Relaxed structures from a DFT study of these cases:
- W on In's site near the interface of amorphous Al2O3 on amorphous In3GaZn2O8
- W on In's site with added H near the interface of amorphous Al2O3 on amorphous In3GaZn2O8

They can include metastable forms and reference structures, such as a clean host or a free molecule. Learned potentials proposed many of the starting structures, and made any amorphous part.

A periodic cell (Al52Ga10HIn29O158WZn20, charge +2, net moment 2 μB), relaxed in HSE06:
271
Lattice="11 0 0 0 11 0 0 0 26.1985" pbc="T T T"
O 0.393 10.117 0.2
In 8.326 3.491 0.294
O 7.557 9.42 0.269
In 2.586 3.747 0.598
O 5.595 7.134 0.623
Zn 6.885 0.18 0.731
Zn 3.572 0.37 0.752
O 9.363 5.135 0.955
Ga 5.766 5.239 1.027
O 6.01 3.162 1.145
In 3.54 7.476 1.098
In 9.432 9.125 1.07
O 1.391 7.758 1.176
O 3.889 5.217 1.41
In 0.183 6.051 1.387
Zn 0.024 2.517 1.578
O 9.146 2.3 1.764
O 3.321 9.706 1.761
O 3.342 2.053 1.936
Zn 1.374 9.742 1.935
O 1.071 4.022 2.291
O 5.926 0.118 2.438
O 9.473 7.513 2.421
O 0.897 0.869 2.542
Zn 8.554 5.7 2.608
O 8.95 10.522 2.572
O 6.62 5.625 2.713
In 5.391 2.1 2.773
O 3.991 7.282 3.192
Zn 4.072 5.153 3.378
Ga 10.415 0.162 3.47
Ga 2.363 1.588 3.472
Zn 8.812 2.708 3.58
O 0.595 6.541 3.647
In 4.271 9.474 3.605
O 0.308 9.494 3.651
O 9.393 4.508 4.043
In 7.353 10.634 4.01
O 4.763 3.521 4.135
Ga 10.233 7.783 4.111
O 7.138 1.84 4.179
O 6.152 8.952 4.223
O 3.514 0.362 4.333
In 0.626 4.468 4.311
Zn 2.347 7.125 4.293
In 6.508 6.935 4.412
O 10.081 1.521 4.621
O 1.768 2.61 4.901
O 2.708 5.3 4.856
O 8.554 7.218 5.025
O 3.01 8.675 5.316
Zn 1.237 9.511 5.389
In 6.24 3.097 5.594
O 8.73 10.259 5.607
O 6.752 5.175 5.688
O 10.835 8.187 5.915
In 8.932 5.131 6.025
Zn 4.098 0.529 6.153
In 3.059 3.899 6.243
O 6.219 0.209 6.33
O 0.075 4.908 6.3
In 9.075 1.155 6.422
Zn 1.077 1.608 6.503
O 4.514 2.404 6.603
O 5.523 7.367 6.645
O 8.036 3.027 6.743
In 8.882 8.527 6.857
O 1.326 10.681 6.885
Zn 0.339 6.636 7.075
H 6.162 7.98 7.104
In 3.756 8.351 7.284
Zn 5.865 5.537 7.393
O 10.543 1.883 7.597
O 9.287 6.533 7.638
O 2.08 2.827 7.743
O 4.304 10.372 7.755
O 1.732 7.821 7.935
O 4.162 4.783 8.044
O 7.105 8.952 8.051
W 6.398 10.851 8.068
Ga 0.889 9.552 8.244
O 8.215 0.483 8.349
In 3.962 2.553 8.702
O 5.965 1.66 8.838
O 10.124 9.248 8.805
In 7.759 2.894 8.86
O 6.812 4.852 8.959
In 0.347 3.055 9.104
Zn 8.633 5.666 9.254
O 4.354 8.128 9.364
O 9.452 3.916 9.66
Zn 2.163 7.568 9.903
O 1.735 9.715 9.887
O 3.207 1.141 10.034
In 3.86 10.169 9.978
O 6.018 10.336 9.999
In 9.269 0.102 10.135
In 4.745 5.246 10.08
In 6.516 8.268 10.164
O 10.788 1.411 10.404
O 1.833 3.767 10.364
O 8.432 7.263 10.407
Ga 10.097 8.104 10.364
O 4.631 3.259 10.648
O 0.435 6.922 10.636
Zn 1.422 0.495 10.726
O 7.946 1.727 10.788
Zn 5.983 1.774 10.987
O 3.144 6.356 11.059
O 5.956 6.463 11.228
O 9.804 9.562 11.524
Ga 2.972 2.766 11.553
In 9.255 2.916 11.874
In 1.407 5.31 11.852
Zn 7.865 6.325 12.141
O 3.676 9.582 12.066
O 2.064 1.338 12.345
In 4.443 7.504 12.308
O 10.857 3.984 12.415
O 6.226 8.697 12.477
O 7.944 4.474 12.568
O 5.309 1.286 12.703
O 2.942 4.12 12.799
Zn 5.406 10.405 12.896
O 10.002 1.416 13.325
Ga 9.877 8.986 13.306
O 8.616 7.609 13.444
Ga 0.821 1.449 13.653
O 0.573 8.37 13.723
In 2.395 9.445 13.696
O 0.886 5.669 13.986
O 3.4 7.544 14.012
Al 10.945 4.222 14.145
Ga 5.87 2.094 14.237
O 5.675 3.924 14.241
Al 7.537 4.21 14.274
Zn 3.823 4.476 14.383
O 7.684 2.408 14.468
In 7.078 8.492 14.545
O 1.291 10.95 14.601
O 6.266 10.395 14.685
O 0.922 2.902 14.761
O 9.383 9.94 14.82
Al 0.71 7.077 14.943
O 9.412 4.517 14.958
In 9.119 1.09 15.237
O 7.264 5.704 15.332
O 3.02 9.37 15.733
O 10.16 7.248 15.829
O 5.219 1.564 15.926
O 4.027 5.764 15.912
Al 8.948 5.945 15.943
Al 3.611 7.624 15.871
O 5.602 7.671 15.912
O 1.889 6.865 16.202
Al 6.109 0.048 16.298
O 2.99 3.524 16.29
Al 9.729 8.955 16.297
Al 1.788 10.515 16.302
Al 5.755 5.837 16.379
Al 1.199 2.645 16.528
O 8.041 8.479 16.59
O 10.358 2.071 16.694
Al 2.353 5.188 16.708
O 7.786 0.403 16.784
O 2.022 1.139 16.896
Al 4.516 2.863 16.967
O 0.247 9.704 16.951
O 0.621 4.311 17.072
O 5.726 4.167 17.215
O 5.467 9.833 17.395
Al 9.759 3.561 17.461
O 8.867 5.132 17.506
Al 6.516 8.269 17.477
O 8.023 2.868 17.866
O 6.607 6.404 17.949
O 3.828 7.75 17.854
Al 7.251 4.446 18.115
O 2.559 10.247 18.218
Al 7.892 1.208 18.358
Al 4.062 9.4 18.353
O 4.179 2.016 18.452
O 2.524 5.307 18.455
Al 2.512 1.123 18.721
Al 0.802 9.607 18.689
O 1.398 2.57 18.819
Al 2.692 6.964 18.953
Al 1.092 4.374 19.101
O 6.448 0.591 19.185
O 10.168 3.491 19.244
O 1.306 7.99 19.175
O 6.801 8.545 19.235
O 10.139 9.086 19.311
O 9.311 0.876 19.372
O 0.016 5.74 19.503
O 0.766 0.201 19.578
Al 10.867 1.847 19.565
Al 7.197 6.819 19.679
O 7.481 4.751 19.871
Al 10.649 7.436 19.943
Al 5.042 1.533 19.954
Al 9.41 5.049 20.023
O 8.902 6.814 20.052
O 4.513 9.37 20.142
Al 6.365 9.989 20.299
Al 9.47 10.357 20.285
O 3.337 0.87 20.401
O 3.433 6.79 20.537
O 5.875 2.848 20.935
O 1.849 4.309 20.89
O 5.921 6.406 20.866
O 7.958 10.205 21.083
O 0.432 1.905 21.295
Al 6.103 4.657 21.299
Al 4.815 7.779 21.28
O 5.544 0.37 21.411
Al 0.934 0.19 21.475
Al 3.768 10.473 21.495
Al 2.948 5.5 21.625
O 2.056 9.827 21.57
O 9.764 4.678 21.729
O 0.144 7.421 21.653
O 10.392 10.415 21.766
O 6.159 8.787 21.956
Al 1.394 3.093 22.081
Al 6.433 1.712 22.244
O 4.362 4.582 22.207
Al 1.699 8.149 22.399
Al 0.155 5.754 22.562
O 3.631 8.282 22.579
Al 7.57 9.506 22.65
O 8.124 2.16 22.671
O 7.155 4.784 22.812
O 1.929 6.32 22.793
Al 8.718 3.887 22.904
O 2.782 2.397 22.981
O 0.695 4.06 23.311
O 3.947 10.895 23.32
O 0.992 0.421 23.464
Al 4.141 3.396 23.505
O 8.997 8.854 23.481
Al 10.464 9.978 23.453
O 7.045 10.985 23.626
O 5.578 2.357 23.678
Al 2.629 0.873 23.886
O 0.759 8.799 23.878
O 10.137 5.933 23.997
O 5.04 6.429 24.1
Al 8.37 1.236 24.208
Al 6.572 5.718 24.224
Al 4.141 7.877 24.2
Al 5.384 10.752 24.34
O 9.287 3.476 24.545
Al 9.32 7.366 24.468
O 9.796 0.275 24.579
O 7.605 7.053 24.836
O 5.391 9.056 24.812
Al 10.983 4.075 24.904
Al 0.481 0.702 25.347
O 4.03 3.386 25.289
O 2.839 8.058 25.363
O 2.309 0.775 25.575
O 7.45 1.745 25.636
Al 5.689 2.57 25.585
O 6.6 4.569 25.577
Al 1.044 8.445 25.636
O 5.174 0.729 25.821
O 0.326 2.435 25.827
Al 6.562 8.152 25.794
O 10.284 7.826 25.866
O 1.094 4.986 25.971

A periodic cell (Al52Ga10HIn29O158WZn20, charge +2), relaxed in r2SCAN:
271
Lattice="11 0 0 0 11 0 0 0 26.1985" pbc="T T T"
O 0.374 10.181 0.191
In 8.273 3.545 0.313
O 7.531 9.49 0.265
In 2.503 3.773 0.566
O 5.564 7.146 0.591
Zn 6.889 0.25 0.807
Zn 3.569 0.434 0.778
O 9.31 5.217 0.89
Ga 5.703 5.252 1.016
In 3.516 7.515 1.097
In 9.421 9.241 1.065
O 5.959 3.206 1.17
O 1.381 7.843 1.185
O 3.829 5.236 1.404
In 0.129 6.146 1.363
Zn 10.946 2.582 1.602
O 3.276 9.77 1.748
O 9.076 2.371 1.805
O 3.289 2.123 1.933
Zn 1.335 9.845 1.934
O 1.016 4.083 2.255
O 9.394 7.585 2.366
O 5.835 0.23 2.452
O 8.848 10.661 2.537
O 0.79 0.942 2.553
Zn 8.485 5.779 2.552
O 6.566 5.623 2.682
In 5.31 2.206 2.841
O 3.991 7.299 3.17
Ga 2.285 1.641 3.439
Zn 3.993 5.203 3.374
Ga 10.284 0.263 3.523
Zn 8.722 2.825 3.613
O 0.527 6.625 3.581
O 0.194 9.582 3.569
In 4.264 9.582 3.579
O 9.357 4.611 3.974
O 6.17 8.986 3.992
In 7.266 10.719 4.048
Ga 10.151 7.86 4.052
O 7.079 1.94 4.219
Zn 2.287 7.206 4.189
O 3.443 0.456 4.318
O 4.623 3.583 4.262
In 0.559 4.545 4.261
In 6.393 6.971 4.35
O 10.015 1.66 4.684
O 1.69 2.684 4.849
O 2.591 5.387 4.807
O 8.496 7.284 4.975
O 2.946 8.771 5.169
Zn 1.192 9.61 5.252
O 8.81 10.345 5.489
O 6.801 5.065 5.558
In 6.114 3.013 5.742
O 10.837 8.272 5.811
In 8.878 5.28 5.958
O 6.125 0.148 6.149
In 3.027 3.921 6.135
O 5.382 7.311 6.229
Zn 3.663 0.512 6.251
O 10.999 4.94 6.253
Zn 0.923 1.721 6.38
In 8.931 1.202 6.48
O 4.32 2.342 6.712
O 1.533 10.806 6.718
In 8.937 8.628 6.813
O 7.842 2.948 6.979
Zn 0.352 6.694 6.971
Zn 5.796 5.67 7.11
In 3.758 8.232 7.087
H 6.38 8.251 7.062
O 10.525 1.614 7.648
O 9.376 6.639 7.558
O 6.975 8.853 7.602
O 1.902 2.941 7.697
O 4.246 10.28 7.701
O 4.101 4.914 7.84
O 1.726 7.877 7.767
W 6.247 10.843 7.94
Ga 0.978 9.641 8.072
O 8.079 0.059 8.197
O 5.922 1.497 8.531
O 6.911 5.333 8.676
O 10.294 9.139 8.676
In 3.73 2.921 8.817
In 7.32 3.244 9.041
In 0.179 2.931 9.096
O 4.162 7.782 9.133
Zn 8.785 5.812 9.177
O 9.348 3.959 9.631
Zn 2.383 7.295 9.684
O 1.761 10.037 9.692
O 5.862 10.105 9.735
In 5.042 5.749 9.788
In 3.793 10.238 9.982
O 5.325 3.648 10.081
In 8.7 0.052 10.31
O 1.893 3.478 10.303
Ga 10.465 8.114 10.286
O 3.8 1.396 10.363
O 10.348 1.38 10.457
O 0.744 6.809 10.505
O 8.847 7.235 10.51
O 7.586 1.918 10.749
In 7.211 8.734 10.8
Zn 0.65 0.016 10.946
O 3.383 6.182 11.145
Zn 5.657 2.088 11.204
O 6.242 6.805 11.18
Ga 2.732 2.359 11.616
O 10.486 9.499 11.585
In 9.237 2.882 11.751
In 1.608 5.163 11.795
O 3.71 9.553 12.019
Zn 8.089 6.255 12.096
O 1.737 0.959 12.235
O 10.909 3.953 12.31
In 4.582 7.512 12.309
O 7.954 4.435 12.522
O 6.226 8.871 12.711
O 2.984 3.757 12.751
O 5.108 1.371 12.882
Zn 5.314 10.511 13.056
O 9.878 1.369 13.33
O 8.648 7.691 13.331
Ga 10.042 8.924 13.301
Ga 0.679 1.28 13.695
In 2.429 9.393 13.678
O 0.68 8.242 13.775
O 1.073 5.523 14.002
O 3.487 7.527 13.997
Al 10.994 4.149 14.053
O 5.677 3.961 14.219
Al 7.551 4.211 14.236
Zn 3.79 4.378 14.346
Ga 5.848 2.126 14.372
O 7.657 2.433 14.559
In 7.202 8.602 14.61
O 1.262 10.845 14.644
O 0.924 2.792 14.694
O 9.467 4.52 14.849
O 9.421 9.867 14.81
O 6.338 10.525 14.762
Al 0.777 6.947 14.947
In 9.053 1.044 15.272
O 7.311 5.691 15.307
O 3.088 9.361 15.726
O 10.2 7.182 15.79
O 4.056 5.734 15.872
Al 8.997 5.88 15.911
Al 3.672 7.607 15.861
O 5.655 7.669 15.915
O 5.213 1.579 16.044
O 1.934 6.849 16.225
O 2.995 3.496 16.256
Al 5.79 5.824 16.341
Al 9.801 8.895 16.303
Al 1.832 10.467 16.336
Al 6.114 0.074 16.403
Al 1.199 2.607 16.48
O 8.103 8.468 16.63
O 10.361 2.043 16.677
Al 2.382 5.162 16.697
O 7.811 0.364 16.863
O 2.022 1.114 16.909
Al 4.498 2.884 17.037
O 0.638 4.273 17.043
O 0.286 9.654 16.979
O 5.732 4.168 17.22
O 5.482 9.803 17.425
Al 9.769 3.515 17.478
O 8.888 5.083 17.469
Al 6.552 8.247 17.492
O 8.023 2.843 17.887
O 6.645 6.386 17.943
O 3.857 7.716 17.86
Al 7.262 4.435 18.116
O 2.579 10.22 18.226
Al 7.893 1.199 18.421
Al 4.079 9.364 18.378
O 4.147 2.042 18.516
O 2.552 5.27 18.451
Al 0.823 9.589 18.723
Al 2.496 1.105 18.757
O 1.401 2.56 18.854
Al 2.713 6.933 18.955
Al 1.115 4.355 19.114
O 6.423 0.579 19.199
O 1.326 7.963 19.186
O 10.165 3.473 19.256
O 6.828 8.534 19.252
O 10.158 9.078 19.344
O 9.318 0.866 19.417
O 0.026 5.723 19.487
O 0.788 0.202 19.586
Al 10.871 1.839 19.596
Al 7.211 6.803 19.686
O 7.498 4.731 19.874
Al 10.661 7.416 19.947
Al 5.018 1.516 19.999
Al 9.422 5.031 20.034
O 8.917 6.797 20.05
O 4.521 9.34 20.16
Al 6.362 9.968 20.323
Al 9.464 10.337 20.318
O 3.322 0.83 20.439
O 3.437 6.777 20.551
O 1.836 4.317 20.912
O 5.924 6.387 20.854
O 5.877 2.826 20.957
O 7.95 10.21 21.111
O 0.418 1.908 21.323
Al 6.097 4.639 21.301
Al 4.826 7.755 21.302
O 5.534 0.34 21.436
Al 0.938 0.197 21.498
Al 3.757 10.419 21.542
Al 2.945 5.5 21.647
O 2.027 9.81 21.571
O 9.771 4.682 21.744
O 0.135 7.408 21.664
O 10.391 10.424 21.79
O 6.176 8.759 21.978
Al 1.376 3.102 22.108
O 4.361 4.575 22.2
Al 6.43 1.679 22.276
Al 1.683 8.159 22.413
Al 0.156 5.762 22.583
O 3.636 8.335 22.571
O 8.12 2.165 22.667
Al 7.559 9.522 22.689
O 7.149 4.798 22.809
O 1.938 6.338 22.817
Al 8.698 3.886 22.896
O 2.775 2.404 22.983
O 0.688 4.079 23.338
O 3.932 10.9 23.36
O 0.991 0.435 23.487
Al 4.133 3.403 23.508
O 8.993 8.882 23.52
Al 10.459 10.016 23.486
O 7.031 0.025 23.638
O 5.567 2.363 23.692
Al 2.626 0.897 23.915
O 0.745 8.815 23.885
O 10.133 5.94 24.03
O 5.025 6.455 24.03
Al 8.369 1.299 24.24
Al 6.555 5.743 24.214
Al 4.142 7.911 24.197
Al 5.377 10.781 24.382
O 9.252 3.478 24.546
Al 9.31 7.383 24.501
O 9.788 0.328 24.603
O 5.396 9.077 24.816
Al 10.925 4.173 24.913
O 7.591 7.069 24.853
O 3.998 3.418 25.287
Al 0.467 0.778 25.371
O 2.832 8.098 25.351
O 2.294 0.855 25.605
Al 5.656 2.601 25.604
O 6.545 4.577 25.556
Al 1.042 8.49 25.644
O 7.426 1.78 25.667
O 5.153 0.767 25.847
Al 6.563 8.188 25.818
O 0.314 2.519 25.855
O 10.278 7.869 25.887
O 1.061 5.092 25.95

A periodic cell (Al52Ga10HIn29O158WZn20, charge +2), relaxed in r2SCAN:
271
Lattice="11 0 0 0 11 0 0 0 26.1985" pbc="T T T"
O 0.387 10.177 0.201
In 8.277 3.533 0.292
O 7.553 9.47 0.266
In 2.519 3.75 0.565
O 5.575 7.147 0.606
Zn 6.916 0.231 0.795
Zn 3.563 0.412 0.77
O 9.366 5.168 0.897
Ga 5.711 5.238 1.004
O 5.969 3.187 1.137
In 3.531 7.506 1.11
In 9.439 9.224 1.079
O 1.398 7.837 1.2
O 3.832 5.243 1.389
In 0.161 6.134 1.376
Zn 10.964 2.553 1.601
O 9.089 2.343 1.764
O 3.292 9.749 1.754
O 3.282 2.105 1.907
Zn 1.348 9.853 1.947
O 1.043 4.033 2.294
O 5.869 0.175 2.446
O 9.421 7.545 2.358
Zn 8.527 5.736 2.544
O 8.857 10.636 2.549
O 0.82 0.92 2.58
O 6.615 5.609 2.644
In 5.324 2.15 2.783
O 4.039 7.28 3.208
Zn 3.975 5.171 3.362
Ga 10.298 0.237 3.537
Ga 2.295 1.692 3.455
Zn 8.744 2.811 3.561
O 0.555 6.586 3.595
O 0.193 9.546 3.564
In 4.271 9.586 3.585
O 9.346 4.598 4.024
O 4.692 3.579 4.112
Ga 10.156 7.813 4.052
O 6.16 8.996 4.094
In 7.283 10.732 4.075
O 7.1 1.951 4.182
Zn 2.31 7.19 4.221
O 3.498 0.494 4.272
In 0.563 4.508 4.291
In 6.413 6.978 4.271
O 10.027 1.68 4.628
O 2.636 5.382 4.846
O 1.724 2.682 4.918
O 8.482 7.28 4.961
O 2.936 8.784 5.177
Zn 1.151 9.58 5.264
O 8.835 10.388 5.509
In 6.158 3.171 5.606
O 6.691 5.243 5.572
O 10.807 8.223 5.807
In 8.85 5.196 6.015
O 6.09 0.218 6.095
Zn 4.036 0.706 6.096
In 2.893 4.04 6.325
O 0.059 4.917 6.297
In 8.984 1.3 6.44
O 5.361 7.489 6.394
Zn 1.073 1.636 6.474
O 4.404 2.571 6.606
O 7.928 3.148 6.843
H 6.052 8.113 6.791
In 8.898 8.608 6.773
O 1.336 10.719 6.753
Zn 0.312 6.685 6.993
Zn 5.734 5.73 7.184
In 3.638 8.469 7.165
O 10.552 1.804 7.592
O 9.312 6.606 7.551
O 6.993 9.075 7.581
O 4.219 10.5 7.668
O 2.044 2.816 7.814
O 1.651 7.877 7.806
W 6.296 10.824 7.905
O 4.07 5.01 7.965
Ga 0.856 9.627 8.137
O 8.085 0.342 8.196
O 5.926 1.596 8.46
O 6.866 5.291 8.701
O 10.177 9.117 8.715
In 3.965 2.751 8.752
In 7.349 3.178 8.997
In 0.189 2.945 9.151
Zn 8.731 5.801 9.199
O 4.006 8.146 9.229
O 9.308 3.953 9.641
Zn 2.332 7.354 9.723
O 1.68 10.081 9.714
O 5.853 10.221 9.698
In 5.025 5.618 9.9
In 3.743 10.248 9.973
O 5.348 3.588 10.149
In 8.689 0.062 10.283
Ga 10.401 8.118 10.335
O 3.781 1.394 10.399
O 1.798 3.549 10.364
O 10.326 1.389 10.461
O 8.792 7.226 10.528
O 0.702 6.84 10.557
O 7.585 1.901 10.783
In 7.174 8.769 10.783
Zn 0.619 0.041 10.999
O 3.355 6.217 11.108
O 6.188 6.838 11.154
Zn 5.678 2.032 11.254
Ga 2.701 2.413 11.589
O 10.427 9.52 11.612
In 9.203 2.891 11.775
In 1.557 5.19 11.813
O 3.683 9.601 12.045
Zn 8.055 6.27 12.118
O 1.722 1.011 12.247
O 10.845 3.987 12.347
In 4.537 7.568 12.28
O 7.914 4.455 12.549
O 2.977 3.804 12.74
O 6.21 8.889 12.702
O 5.086 1.378 12.93
Zn 5.28 10.517 13.089
O 9.87 1.378 13.348
Ga 10.013 8.939 13.33
O 8.626 7.694 13.358
Ga 0.673 1.309 13.711
In 2.404 9.409 13.693
O 0.656 8.257 13.79
O 1.047 5.539 14.02
O 3.472 7.539 13.992
Al 10.964 4.167 14.083
O 5.662 3.972 14.262
Al 7.535 4.224 14.265
Zn 3.775 4.396 14.345
Ga 5.837 2.139 14.403
O 7.647 2.443 14.576
In 7.171 8.598 14.619
O 0.911 2.816 14.714
O 1.244 10.864 14.655
O 9.401 9.88 14.834
O 6.315 10.515 14.784
O 9.444 4.53 14.892
Al 0.757 6.964 14.964
In 9.047 1.054 15.286
O 7.294 5.705 15.333
O 3.07 9.368 15.735
O 10.186 7.196 15.813
O 4.037 5.742 15.878
Al 8.975 5.903 15.941
Al 3.656 7.615 15.861
O 5.634 7.674 15.926
O 5.209 1.583 16.072
O 1.921 6.862 16.235
O 2.981 3.503 16.273
Al 9.78 8.907 16.324
Al 1.817 10.477 16.344
Al 6.107 0.076 16.422
Al 5.768 5.828 16.355
Al 1.191 2.617 16.499
O 8.084 8.463 16.642
O 10.354 2.051 16.695
Al 2.37 5.172 16.703
O 7.806 0.367 16.874
O 2.015 1.121 16.919
O 0.273 9.664 16.99
Al 4.484 2.892 17.052
O 0.625 4.284 17.058
O 5.714 4.177 17.24
O 5.471 9.806 17.441
Al 9.759 3.53 17.484
O 8.877 5.101 17.498
Al 6.535 8.248 17.504
O 8.012 2.853 17.889
O 3.847 7.72 17.868
O 6.628 6.391 17.958
Al 7.25 4.443 18.128
O 2.568 10.225 18.236
Al 7.886 1.209 18.426
Al 4.066 9.367 18.387
O 4.133 2.049 18.53
O 2.543 5.276 18.457
Al 0.815 9.592 18.73
Al 2.487 1.11 18.765
O 1.391 2.565 18.859
Al 2.705 6.937 18.963
Al 1.106 4.361 19.119
O 6.416 0.585 19.203
O 1.319 7.969 19.197
O 10.155 3.479 19.264
O 6.822 8.537 19.261
O 10.149 9.08 19.349
O 9.308 0.873 19.425
O 0.02 5.729 19.498
O 0.778 0.206 19.593
Al 10.861 1.846 19.601
Al 7.205 6.809 19.697
O 7.491 4.732 19.887
Al 5.01 1.518 20.005
Al 9.416 5.035 20.042
Al 10.655 7.421 19.96
O 8.91 6.802 20.068
O 4.515 9.341 20.167
Al 6.358 9.971 20.327
Al 9.46 10.343 20.321
O 3.314 0.831 20.449
O 3.433 6.778 20.557
O 1.833 4.318 20.917
O 5.92 6.388 20.865
O 5.875 2.825 20.959
O 7.947 10.21 21.114
O 0.413 1.91 21.328
Al 6.099 4.639 21.302
Al 4.823 7.756 21.306
O 5.531 0.34 21.439
Al 0.936 0.198 21.501
Al 3.752 10.418 21.544
Al 2.945 5.498 21.649
O 2.024 9.808 21.575
O 0.135 7.408 21.676
O 9.773 4.682 21.753
O 10.389 10.424 21.794
O 6.173 8.758 21.983
Al 1.376 3.101 22.113
O 4.363 4.574 22.202
Al 6.434 1.676 22.27
Al 1.687 8.156 22.419
Al 0.162 5.758 22.59
O 3.636 8.331 22.579
O 8.124 2.154 22.666
Al 7.565 9.508 22.687
O 7.153 4.789 22.809
O 1.941 6.336 22.823
Al 8.702 3.875 22.897
O 2.779 2.4 22.98
O 0.698 4.077 23.347
O 3.935 10.892 23.36
O 0.992 0.434 23.484
Al 4.138 3.397 23.504
O 9.001 8.871 23.518
Al 10.464 10.006 23.486
O 7.036 0.008 23.639
O 5.57 2.352 23.688
Al 2.629 0.892 23.909
O 0.754 8.814 23.894
O 10.153 5.937 24.047
O 5.032 6.451 24.04
Al 8.37 1.27 24.231
Al 6.565 5.742 24.209
Al 4.145 7.903 24.204
Al 5.381 10.768 24.379
O 9.263 3.478 24.543
Al 9.324 7.379 24.507
O 9.794 0.313 24.605
O 5.402 9.067 24.821
Al 10.932 4.176 24.923
O 7.603 7.065 24.853
O 4.009 3.407 25.281
Al 0.472 0.769 25.368
O 2.841 8.094 25.362
O 2.298 0.84 25.599
Al 5.66 2.576 25.591
O 6.564 4.585 25.553
O 7.431 1.761 25.653
Al 1.055 8.487 25.654
O 5.158 0.749 25.848
Al 6.572 8.179 25.819
O 0.327 2.511 25.854
O 10.293 7.863 25.894
O 1.082 5.076 25.969
